Relaxed structures from a DFT study of interstitial H at the coincidence interface of Si-terminated NiSi2(111) with Ti-terminated TiN(111)

They can include metastable forms and reference structures, such as a clean host or a free molecule. Learned potentials proposed many of the starting structures, and made any amorphous part.

A periodic cell (HN36Ni35Si70Ti48), relaxed in r2SCAN with the first 45 atoms held:
190
Lattice="9.52 3.2978 0 -7.616 6.5957 0 0 0 25.4853" pbc="T T T"
N 3.16 1.16 19.832
N 0.298 1.735 19.925
N 5.089 3.35 19.925
N -3.524 4.99 19.925
N -2.553 2.259 19.969
N 7.909 2.808 19.999
N 2.236 3.923 19.963
N -0.642 4.45 19.999
N -6.387 5.575 19.963
N 4.115 6.116 19.999
N 1.256 6.656 20.042
N -1.602 7.174 19.963
Ti 4.713 1.685 20.968
Ti 1.928 2.243 20.968
Ti -4.779 6.147 20.968
Ti -0.06 0.109 21.111
Ti 3.859 4.474 21.111
Ti -1.936 5.493 21.111
Ti -0.968 2.774 21.222
Ti -3.791 3.374 21.222
Ti 6.621 3.927 21.222
Ti 0.981 4.978 21.207
Ti 2.846 7.258 21.207
Ti -0.061 7.733 21.207
Si 1.123 2.339 23.24
Si 5.199 2.334 23.24
Si -4.46 5.403 23.24
Si 2.999 5.609 23.225
Si -0.523 5.67 23.225
Si 1.291 8.69 23.225
Si -2.553 2.259 23.274
Ni 3.16 1.16 23.7
Ni -0.689 1.115 23.899
Ni -2.493 4.446 23.899
Ni 5.044 4.515 23.899
Ni 1.221 4.475 24.158
Ni 3.162 7.718 24.158
Ni -0.617 7.777 24.158
Si -0.659 3.339 24.746
Si 3.171 3.349 24.654
Si 6.956 3.378 24.746
Si -6.358 6.672 24.654
Si -2.567 6.651 24.654
Si 5.086 6.657 24.746
Si 1.256 6.656 24.872
Si 3.174 1.151 0.647
Si -0.637 1.145 0.754
Si -2.529 4.448 0.754
Si 5.075 4.455 0.753
Si 1.275 4.454 0.904
Si -0.626 7.742 0.906
Si 3.172 7.743 0.905
Ni -0.652 3.324 1.595
Ni 3.215 3.32 1.553
Ni 6.978 3.382 1.598
Ni -2.574 6.626 1.552
Ni 5.117 6.634 1.596
Ni -6.338 6.69 1.552
Ni 1.278 6.644 1.702
Si -4.455 5.545 2.349
Si -2.527 2.247 2.408
Si 5.095 2.226 2.353
Si 1.29 2.262 2.353
Si -0.648 5.534 2.362
Si 3.203 5.527 2.365
Si 1.281 8.867 2.363
Si -0.617 3.33 3.923
Si 3.226 3.318 3.898
Si 7.002 3.35 3.926
Si -2.544 6.615 3.895
Si 5.115 6.627 3.925
Si -6.326 6.665 3.896
Si 1.297 6.633 3.974
Ni 5.13 2.2 4.686
Ni 1.311 2.271 4.686
Ni -4.459 5.523 4.679
Ni -0.622 5.532 4.682
Ni 3.213 5.519 4.687
Ni 1.297 8.846 4.682
Ni -2.506 2.239 4.75
Si -0.573 1.139 5.465
Si 3.202 1.129 5.468
Si 5.103 4.401 5.457
Si -2.529 4.461 5.458
Si 1.298 4.452 5.493
Si -0.586 7.72 5.499
Si 3.182 7.718 5.493
Si 1.344 2.236 7.039
Si 5.12 2.189 7.04
Si -4.43 5.539 7.031
Si -0.596 5.547 7.028
Si 3.209 5.503 7.034
Si 1.328 8.816 7.029
Si -2.486 2.232 7.053
Ni 5.1 4.391 7.745
Ni -2.495 4.487 7.749
Ni -0.541 1.099 7.759
Ni 3.22 1.117 7.752
Ni 1.317 4.455 7.821
Ni -0.56 7.7 7.834
Ni 3.179 7.704 7.823
Si -0.595 3.316 8.471
Si 7.026 3.327 8.493
Si 5.14 6.626 8.458
Si 3.203 3.245 8.682
Si -6.208 6.632 8.719
Si 1.316 6.609 8.706
Si -2.549 6.698 8.735
Si -0.537 1.078 10.065
Si 5.125 4.409 10.058
Si -2.47 4.496 10.066
Si 1.323 4.415 10.184
Si -0.56 7.707 10.193
Si 3.218 7.7 10.177
Ni -0.656 3.301 10.693
Ni 7.083 3.367 10.732
Ni 5.194 6.595 10.677
Ni 3.216 3.383 10.991
Ni -6.286 6.507 11.093
Ni 1.324 6.588 11.096
Ni -2.385 6.673 11.111
Si -2.501 2.228 11.64
Si 0.961 2.155 11.667
Si 5.279 2.514 11.681
Si -4.181 5.263 11.695
Si -0.57 5.37 11.707
Si 3.373 5.622 11.652
Si 1.254 8.82 11.667
Si 3.215 1.144 11.755
H 2.182 3.9 13.019
Ti -0.934 2.864 13.691
Ti 6.663 3.867 13.714
Ti 5.63 6.651 13.681
Ti 2.78 7.226 13.727
Ti -0.012 7.715 13.719
Ti 0.015 0.088 13.815
Ti 3.771 4.433 13.813
Ti 0.942 5.069 13.809
Ti -1.957 5.575 13.825
Ti 4.728 1.671 13.9
Ti 1.93 2.289 13.887
Ti -4.825 6.146 13.881
N -1.286 1.185 14.896
N -2.262 3.902 14.895
N -5.123 4.442 14.941
N 5.397 5 14.908
N 1.546 0.633 15.03
N 6.351 2.25 14.961
N 3.505 2.812 15.032
N 0.612 3.393 14.971
N 2.535 5.585 14.976
N -0.351 6.112 14.983
N -3.219 6.629 15.02
N 1.544 8.312 14.962
Ti -2.555 2.265 16.127
Ti 3.15 1.158 16.221
Ti 0.273 1.723 16.186
Ti 7.905 2.816 16.164
Ti 5.082 3.377 16.187
Ti 2.205 3.928 16.217
Ti -0.663 4.455 16.181
Ti -3.515 4.984 16.18
Ti -6.379 5.553 16.194
Ti 4.115 6.117 16.165
Ti 1.243 6.664 16.206
Ti -1.594 7.201 16.201
N -0.042 0.059 17.454
N 4.761 1.719 17.451
N 1.87 2.277 17.455
N -0.982 2.813 17.455
N -3.82 3.348 17.454
N 6.656 3.922 17.455
N 3.802 4.485 17.459
N 0.934 5.022 17.471
N -1.911 5.54 17.458
N -4.785 6.085 17.45
N 2.831 7.204 17.465
N -0.012 7.755 17.469
Ti 1.553 0.607 18.686
Ti -1.288 1.16 18.74
Ti 6.362 2.261 18.735
Ti 3.481 2.828 18.689
Ti 0.604 3.385 18.736
Ti -2.234 3.906 18.739
Ti -5.108 4.432 18.734
Ti 5.379 5.012 18.739
Ti -3.177 6.643 18.688
Ti 2.52 5.568 18.77
Ti -0.322 6.108 18.771
Ti 1.566 8.298 18.767

A periodic cell (HN36Ni35Si70Ti48), relaxed in r2SCAN with the first 45 atoms held:
190
Lattice="9.52 3.2978 0 -7.616 6.5957 0 0 0 25.4853" pbc="T T T"
N 3.16 1.16 19.832
N 0.298 1.735 19.925
N 5.089 3.35 19.925
N -3.524 4.99 19.925
N -2.553 2.259 19.969
N 7.909 2.808 19.999
N 2.236 3.923 19.963
N -0.642 4.45 19.999
N -6.387 5.575 19.963
N 4.115 6.116 19.999
N 1.256 6.656 20.042
N -1.602 7.174 19.963
Ti 4.713 1.685 20.968
Ti 1.928 2.243 20.968
Ti -4.779 6.147 20.968
Ti -0.06 0.109 21.111
Ti 3.859 4.474 21.111
Ti -1.936 5.493 21.111
Ti -0.968 2.774 21.222
Ti -3.791 3.374 21.222
Ti 6.621 3.927 21.222
Ti 0.981 4.978 21.207
Ti 2.846 7.258 21.207
Ti -0.061 7.733 21.207
Si 1.123 2.339 23.24
Si 5.199 2.334 23.24
Si -4.46 5.403 23.24
Si 2.999 5.609 23.225
Si -0.523 5.67 23.225
Si 1.291 8.69 23.225
Si -2.553 2.259 23.274
Ni 3.16 1.16 23.7
Ni -0.689 1.115 23.899
Ni -2.493 4.446 23.899
Ni 5.044 4.515 23.899
Ni 1.221 4.475 24.158
Ni 3.162 7.718 24.158
Ni -0.617 7.777 24.158
Si -0.659 3.339 24.746
Si 3.171 3.349 24.654
Si 6.956 3.378 24.746
Si -6.358 6.672 24.654
Si -2.567 6.651 24.654
Si 5.086 6.657 24.746
Si 1.256 6.656 24.872
Si 3.164 1.161 0.647
Si -0.648 1.155 0.754
Si -2.54 4.459 0.754
Si 5.064 4.466 0.754
Si 1.261 4.465 0.906
Si -0.638 7.754 0.906
Si 3.16 7.755 0.905
Ni -0.668 3.335 1.598
Ni 3.201 3.334 1.552
Ni 6.964 3.395 1.597
Ni -2.586 6.639 1.553
Ni 5.104 6.649 1.597
Ni -6.351 6.702 1.552
Ni 1.263 6.658 1.704
Si 5.079 2.242 2.353
Si -2.545 2.26 2.412
Si 1.275 2.277 2.353
Si -0.664 5.548 2.364
Si 3.189 5.542 2.365
Si -4.47 5.561 2.352
Si 1.266 8.883 2.364
Si 3.2 3.345 3.897
Si -0.647 3.351 3.928
Si 6.976 3.374 3.927
Si -2.567 6.642 3.897
Si -6.35 6.691 3.897
Si 5.09 6.655 3.927
Si 1.27 6.659 3.976
Ni 5.1 2.229 4.686
Ni 1.283 2.298 4.685
Ni 3.188 5.548 4.686
Ni -4.484 5.555 4.683
Ni -0.648 5.556 4.685
Ni 1.27 8.874 4.684
Ni -2.54 2.261 4.758
Si -0.602 1.169 5.467
Si 3.173 1.162 5.474
Si 5.068 4.427 5.471
Si -2.559 4.486 5.461
Si 1.273 4.48 5.493
Si -0.618 7.749 5.496
Si 3.155 7.75 5.492
Si 5.078 2.228 7.039
Si 1.306 2.276 7.037
Si 3.171 5.546 7.032
Si -4.468 5.582 7.036
Si -0.634 5.578 7.03
Si 1.288 8.858 7.03
Si -2.535 2.262 7.062
Ni -0.58 1.144 7.762
Ni 3.178 1.164 7.762
Ni 5.042 4.424 7.769
Ni -2.539 4.518 7.751
Ni 1.287 4.495 7.822
Ni -0.605 7.738 7.828
Ni 3.143 7.751 7.819
Si -0.631 3.359 8.467
Si 6.986 3.369 8.489
Si 5.091 6.661 8.466
Si 3.149 3.273 8.731
Si -6.25 6.676 8.724
Si -2.593 6.728 8.719
Si 1.276 6.657 8.685
Si -0.576 1.136 10.075
Si 5.039 4.432 10.082
Si -2.527 4.521 10.063
Si 1.284 4.473 10.179
Si -0.615 7.753 10.18
Si 3.169 7.753 10.175
Ni -0.676 3.368 10.692
Ni 7.021 3.421 10.725
Ni 5.123 6.616 10.687
Ni 3.111 3.406 11.1
Ni -6.342 6.568 11.091
Ni -2.452 6.699 11.082
Ni 1.272 6.653 11.067
Si -2.502 2.286 11.6
Si 0.952 2.247 11.681
Si 5.239 2.496 11.658
Si -4.257 5.288 11.681
Si -0.618 5.456 11.677
Si 3.256 5.629 11.668
Si 1.195 8.879 11.666
Si 3.174 1.155 11.773
H 5.312 4.88 12.751
Ti -0.948 2.852 13.694
Ti 6.633 3.879 13.685
Ti 0.976 5.042 13.735
Ti 5.627 6.614 13.667
Ti 2.799 7.213 13.736
Ti -0.008 7.718 13.724
Ti 0.001 0.08 13.823
Ti 3.819 4.436 13.834
Ti -1.953 5.563 13.822
Ti 4.735 1.672 13.898
Ti 1.942 2.276 13.897
Ti -4.808 6.13 13.894
N -1.291 1.181 14.893
N -2.26 3.894 14.894
N -5.115 4.435 14.949
N 1.553 0.643 15.012
N 6.357 2.249 14.953
N 3.512 2.81 15.027
N 0.621 3.388 14.951
N 5.394 5.001 15.007
N 2.535 5.578 14.965
N -0.323 6.09 14.952
N -3.208 6.624 15.016
N 1.545 8.309 14.957
Ti -2.539 2.267 16.146
Ti 3.156 1.155 16.219
Ti 0.283 1.723 16.181
Ti 7.907 2.814 16.166
Ti 5.081 3.354 16.203
Ti 2.207 3.924 16.202
Ti -0.643 4.453 16.162
Ti -3.505 4.977 16.182
Ti -6.379 5.556 16.192
Ti 4.101 6.124 16.185
Ti 1.248 6.66 16.192
Ti -1.591 7.192 16.192
N -4.782 6.083 17.449
N -0.04 0.059 17.453
N 4.767 1.709 17.455
N 1.874 2.276 17.45
N -0.977 2.813 17.455
N -3.819 3.347 17.459
N 6.659 3.918 17.46
N 3.801 4.48 17.46
N 0.938 5.019 17.464
N -1.904 5.536 17.453
N 2.828 7.206 17.467
N -0.009 7.751 17.463
Ti 1.554 0.606 18.686
Ti -1.286 1.157 18.742
Ti 6.365 2.258 18.737
Ti 3.48 2.826 18.691
Ti 0.602 3.383 18.731
Ti -2.233 3.907 18.741
Ti -5.106 4.433 18.736
Ti 5.38 5.011 18.74
Ti -3.174 6.643 18.686
Ti 2.518 5.566 18.771
Ti -0.321 6.106 18.766
Ti 1.568 8.296 18.765

A periodic cell (HN36Ni35Si70Ti48), relaxed in r2SCAN with the first 45 atoms held:
190
Lattice="9.52 3.2978 0 -7.616 6.5957 0 0 0 25.4853" pbc="T T T"
N 3.16 1.16 19.832
N 0.298 1.735 19.925
N 5.089 3.35 19.925
N -3.524 4.99 19.925
N -2.553 2.259 19.969
N 7.909 2.808 19.999
N 2.236 3.923 19.963
N -0.642 4.45 19.999
N -6.387 5.575 19.963
N 4.115 6.116 19.999
N 1.256 6.656 20.042
N -1.602 7.174 19.963
Ti 4.713 1.685 20.968
Ti 1.928 2.243 20.968
Ti -4.779 6.147 20.968
Ti -0.06 0.109 21.111
Ti 3.859 4.474 21.111
Ti -1.936 5.493 21.111
Ti -0.968 2.774 21.222
Ti -3.791 3.374 21.222
Ti 6.621 3.927 21.222
Ti 0.981 4.978 21.207
Ti 2.846 7.258 21.207
Ti -0.061 7.733 21.207
Si 1.123 2.339 23.24
Si 5.199 2.334 23.24
Si -4.46 5.403 23.24
Si 2.999 5.609 23.225
Si -0.523 5.67 23.225
Si 1.291 8.69 23.225
Si -2.553 2.259 23.274
Ni 3.16 1.16 23.7
Ni -0.689 1.115 23.899
Ni -2.493 4.446 23.899
Ni 5.044 4.515 23.899
Ni 1.221 4.475 24.158
Ni 3.162 7.718 24.158
Ni -0.617 7.777 24.158
Si -0.659 3.339 24.746
Si 3.171 3.349 24.654
Si 6.956 3.378 24.746
Si -6.358 6.672 24.654
Si -2.567 6.651 24.654
Si 5.086 6.657 24.746
Si 1.256 6.656 24.872
Si 3.121 1.169 0.648
Si -0.692 1.164 0.756
Si -2.586 4.469 0.754
Si 5.019 4.476 0.753
Si 1.207 4.475 0.907
Si -0.69 7.765 0.904
Si 3.103 7.766 0.907
Ni 3.147 3.345 1.546
Ni -0.725 3.346 1.599
Ni 6.912 3.408 1.597
Ni -6.404 6.711 1.558
Ni -2.64 6.652 1.556
Ni 5.043 6.664 1.59
Ni 1.198 6.667 1.707
Si 1.215 2.291 2.347
Si 5.018 2.258 2.349
Si -2.617 2.279 2.406
Si -4.53 5.573 2.356
Si -0.731 5.559 2.374
Si 3.125 5.554 2.357
Si 1.202 8.893 2.366
Si -0.759 3.371 3.928
Si 3.096 3.367 3.888
Si 6.873 3.401 3.926
Si -6.452 6.71 3.901
Si -2.672 6.667 3.903
Si 4.973 6.681 3.918
Si 1.149 6.676 3.98
Ni 1.174 2.324 4.677
Ni 4.992 2.265 4.68
Ni -4.59 5.577 4.691
Ni -0.776 5.568 4.703
Ni 3.066 5.566 4.674
Ni 6.846 5.594 4.748
Ni 1.158 8.892 4.687
Si -0.734 1.203 5.424
Si 3.059 1.191 5.461
Si -2.691 4.506 5.501
Si 1.147 4.504 5.495
Si 4.939 4.46 5.475
Si -0.747 7.77 5.495
Si 3.038 7.766 5.482
Si 1.139 2.315 7.026
Si 4.916 2.269 7.034
Si -4.627 5.611 7.048
Si 2.998 5.572 7.021
Si 1.125 8.892 7.027
Si -0.82 5.601 7.053
Si 6.794 5.607 7.056
Ni -0.777 1.204 7.693
Ni 3.015 1.203 7.739
Ni -2.729 4.538 7.824
Ni 1.109 4.524 7.828
Ni 4.857 4.472 7.779
Ni -0.784 7.771 7.824
Ni 2.98 7.766 7.804
Si -0.809 3.39 8.492
Si 6.814 3.412 8.455
Si 4.899 6.689 8.54
Si -6.472 6.729 8.601
Si 2.964 3.299 8.732
Si 1.079 6.692 8.674
Si -2.779 6.761 8.745
Si -0.831 1.217 10.003
Si 4.806 4.474 10.097
Si 2.912 7.784 10.13
Si 1.068 4.506 10.184
Si -2.772 4.559 10.165
Si -0.836 7.804 10.19
Ni -0.879 3.41 10.725
Ni 6.79 3.485 10.675
Ni 4.863 6.631 10.804
Ni -6.648 6.659 10.866
Ni 2.888 3.423 11.112
Ni -2.684 6.744 11.124
Ni 1.057 6.727 11.06
Si -4.777 5.422 11.52
Si 0.735 2.219 11.714
Si 5.036 2.587 11.674
Si -0.793 5.517 11.682
Si 2.971 5.613 11.662
Si 6.826 5.595 11.654
Si 0.943 9.009 11.678
Si 2.953 1.183 11.756
H -3.434 5.012 13.019
Ti -0.94 2.845 13.713
Ti 6.676 3.846 13.67
Ti 0.986 5.041 13.705
Ti 2.849 7.21 13.716
Ti 0.041 0.084 13.795
Ti -3.851 3.353 13.758
Ti 3.806 4.433 13.785
Ti 0.031 7.697 13.76
Ti 4.735 1.656 13.893
Ti 1.932 2.289 13.883
Ti -1.903 5.563 13.905
Ti -4.723 6.114 13.879
N -1.269 1.165 14.883
N 6.368 2.235 14.939
N -2.235 3.886 14.948
N 5.413 4.978 14.908
N 1.581 8.3 14.94
N 1.588 0.63 14.996
N 3.52 2.813 15.007
N 0.625 3.387 14.956
N -5.097 4.447 14.973
N 2.551 5.569 14.959
N -0.281 6.09 14.997
N -3.172 6.632 15.056
Ti -2.533 2.238 16.149
Ti 3.167 1.164 16.217
Ti 0.298 1.714 16.177
Ti 7.93 2.81 16.152
Ti 5.098 3.37 16.175
Ti 2.223 3.915 16.189
Ti -0.619 4.443 16.188
Ti -3.492 4.982 16.221
Ti -6.364 5.549 16.186
Ti 4.134 6.102 16.168
Ti 1.274 6.658 16.194
Ti -1.566 7.202 16.212
N -0.028 0.056 17.448
N 1.882 2.275 17.446
N 4.775 1.714 17.452
N -0.969 2.804 17.456
N -3.809 3.338 17.463
N 6.667 3.908 17.455
N 3.812 4.476 17.452
N 0.955 5.017 17.468
N -1.888 5.536 17.47
N -4.776 6.086 17.453
N 2.847 7.203 17.463
N 0.009 7.75 17.467
Ti 1.561 0.606 18.682
Ti -1.28 1.155 18.736
Ti 6.368 2.26 18.733
Ti 3.487 2.826 18.686
Ti 0.61 3.38 18.733
Ti -2.228 3.902 18.747
Ti -5.103 4.43 18.736
Ti 5.383 5.01 18.742
Ti -3.169 6.643 18.691
Ti 2.524 5.565 18.765
Ti -0.316 6.106 18.772
Ti 1.572 8.297 18.766

A periodic cell (HN36Ni35Si70Ti48), relaxed in r2SCAN with the first 45 atoms held:
190
Lattice="9.52 3.2978 0 -7.616 6.5957 0 0 0 25.4853" pbc="T T T"
N 3.16 1.16 19.832
N 0.298 1.735 19.925
N 5.089 3.35 19.925
N -3.524 4.99 19.925
N -2.553 2.259 19.969
N 7.909 2.808 19.999
N 2.236 3.923 19.963
N -0.642 4.45 19.999
N -6.387 5.575 19.963
N 4.115 6.116 19.999
N 1.256 6.656 20.042
N -1.602 7.174 19.963
Ti 4.713 1.685 20.968
Ti 1.928 2.243 20.968
Ti -4.779 6.147 20.968
Ti -0.06 0.109 21.111
Ti 3.859 4.474 21.111
Ti -1.936 5.493 21.111
Ti -0.968 2.774 21.222
Ti -3.791 3.374 21.222
Ti 6.621 3.927 21.222
Ti 0.981 4.978 21.207
Ti 2.846 7.258 21.207
Ti -0.061 7.733 21.207
Si 1.123 2.339 23.24
Si 5.199 2.334 23.24
Si -4.46 5.403 23.24
Si 2.999 5.609 23.225
Si -0.523 5.67 23.225
Si 1.291 8.69 23.225
Si -2.553 2.259 23.274
Ni 3.16 1.16 23.7
Ni -0.689 1.115 23.899
Ni -2.493 4.446 23.899
Ni 5.044 4.515 23.899
Ni 1.221 4.475 24.158
Ni 3.162 7.718 24.158
Ni -0.617 7.777 24.158
Si -0.659 3.339 24.746
Si 3.171 3.349 24.654
Si 6.956 3.378 24.746
Si -6.358 6.672 24.654
Si -2.567 6.651 24.654
Si 5.086 6.657 24.746
Si 1.256 6.656 24.872
Si 3.159 1.159 0.647
Si -0.654 1.153 0.754
Si -2.545 4.457 0.753
Si 5.06 4.465 0.753
Si 1.254 4.463 0.904
Si -0.644 7.752 0.904
Si 3.154 7.753 0.905
Ni 3.195 3.332 1.549
Ni -2.593 6.637 1.55
Ni -0.674 3.333 1.597
Ni 6.958 3.392 1.598
Ni 5.097 6.646 1.596
Ni -6.357 6.699 1.55
Ni 1.255 6.655 1.701
Si 5.07 2.239 2.349
Si 1.268 2.274 2.349
Si -4.477 5.559 2.349
Si -2.553 2.258 2.41
Si -0.672 5.546 2.362
Si 3.18 5.54 2.361
Si 1.259 8.879 2.362
Si -0.659 3.346 3.926
Si 3.187 3.342 3.892
Si 6.963 3.369 3.927
Si -2.579 6.637 3.893
Si -6.363 6.686 3.894
Si 5.076 6.651 3.925
Si 1.255 6.654 3.973
Ni 5.085 2.224 4.679
Ni 1.272 2.293 4.679
Ni -0.663 5.55 4.682
Ni 3.17 5.545 4.681
Ni -4.496 5.552 4.678
Ni 1.257 8.867 4.681
Ni -2.554 2.258 4.756
Si -0.615 1.163 5.459
Si 3.158 1.157 5.473
Si 5.05 4.423 5.46
Si -2.575 4.483 5.46
Si 1.256 4.474 5.489
Si -0.635 7.743 5.488
Si 3.143 7.746 5.489
Si 5.055 2.222 7.032
Si 1.287 2.269 7.032
Si 3.145 5.541 7.027
Si -4.485 5.578 7.032
Si -0.656 5.572 7.027
Si 1.272 8.848 7.027
Si -2.555 2.257 7.058
Ni -0.597 1.133 7.749
Ni 3.158 1.158 7.762
Ni 5.013 4.421 7.751
Ni -2.559 4.515 7.752
Ni 1.261 4.486 7.816
Ni -0.628 7.733 7.815
Ni 3.129 7.744 7.816
Si -0.656 3.347 8.463
Si 6.96 3.366 8.463
Si 5.073 6.654 8.464
Si 3.123 3.268 8.73
Si -6.27 6.669 8.728
Si -2.614 6.727 8.73
Si 1.253 6.654 8.665
Si -0.605 1.121 10.063
Si 5.007 4.434 10.065
Si -2.547 4.512 10.065
Si 1.249 4.456 10.177
Si 3.156 7.748 10.177
Si -0.647 7.755 10.177
Ni -0.718 3.33 10.685
Ni 6.977 3.427 10.685
Ni 5.116 6.608 10.686
Ni 1.253 6.653 11.009
Ni 3.076 3.406 11.103
Ni -6.367 6.558 11.101
Ni -2.469 6.697 11.102
Si -2.555 2.258 11.632
Si 0.922 2.237 11.682
Si 5.211 2.551 11.681
Si -4.279 5.278 11.682
Si -0.651 5.401 11.665
Si 3.287 5.63 11.665
Si 1.123 8.928 11.663
Si 3.158 1.157 11.771
H 1.255 6.658 12.989
Ti -0.931 2.861 13.687
Ti -3.885 3.365 13.688
Ti 6.675 3.852 13.688
Ti 0.954 5.033 13.749
Ti 2.813 7.21 13.749
Ti -0.002 7.731 13.748
Ti 0.015 0.077 13.825
Ti 3.791 4.426 13.827
Ti -1.946 5.576 13.826
Ti 4.734 1.666 13.894
Ti 1.934 2.274 13.892
Ti -4.808 6.139 13.893
N -1.283 1.181 14.894
N -2.254 3.899 14.895
N 5.397 4.996 14.896
N 1.556 0.64 15.025
N 6.352 2.251 14.963
N 3.509 2.809 15.025
N 0.619 3.381 14.962
N -5.11 4.446 14.963
N 2.535 5.573 14.973
N -0.323 6.09 14.973
N -3.205 6.628 15.025
N 1.554 8.307 14.973
Ti -2.553 2.26 16.122
Ti 3.159 1.161 16.222
Ti 0.281 1.728 16.183
Ti 7.908 2.817 16.174
Ti 5.089 3.369 16.184
Ti 2.211 3.921 16.206
Ti -0.65 4.445 16.174
Ti -3.509 4.98 16.183
Ti -6.374 5.554 16.205
Ti 4.123 6.113 16.175
Ti 1.255 6.657 16.21
Ti -1.592 7.197 16.205
N -0.039 0.057 17.455
N 4.768 1.716 17.453
N 1.874 2.276 17.453
N -0.981 2.81 17.455
N -3.816 3.346 17.456
N 6.658 3.921 17.456
N 3.803 4.481 17.455
N 0.939 5.015 17.47
N -1.902 5.538 17.455
N -4.78 6.085 17.453
N 2.836 7.204 17.47
N -0.008 7.752 17.47
Ti 1.554 0.607 18.687
Ti -1.286 1.159 18.738
Ti 6.363 2.26 18.735
Ti 3.483 2.827 18.688
Ti 0.605 3.384 18.735
Ti -2.233 3.906 18.738
Ti -5.105 4.431 18.735
Ti 5.381 5.011 18.739
Ti -3.174 6.642 18.688
Ti 2.52 5.567 18.77
Ti -0.32 6.106 18.77
Ti 1.566 8.296 18.77
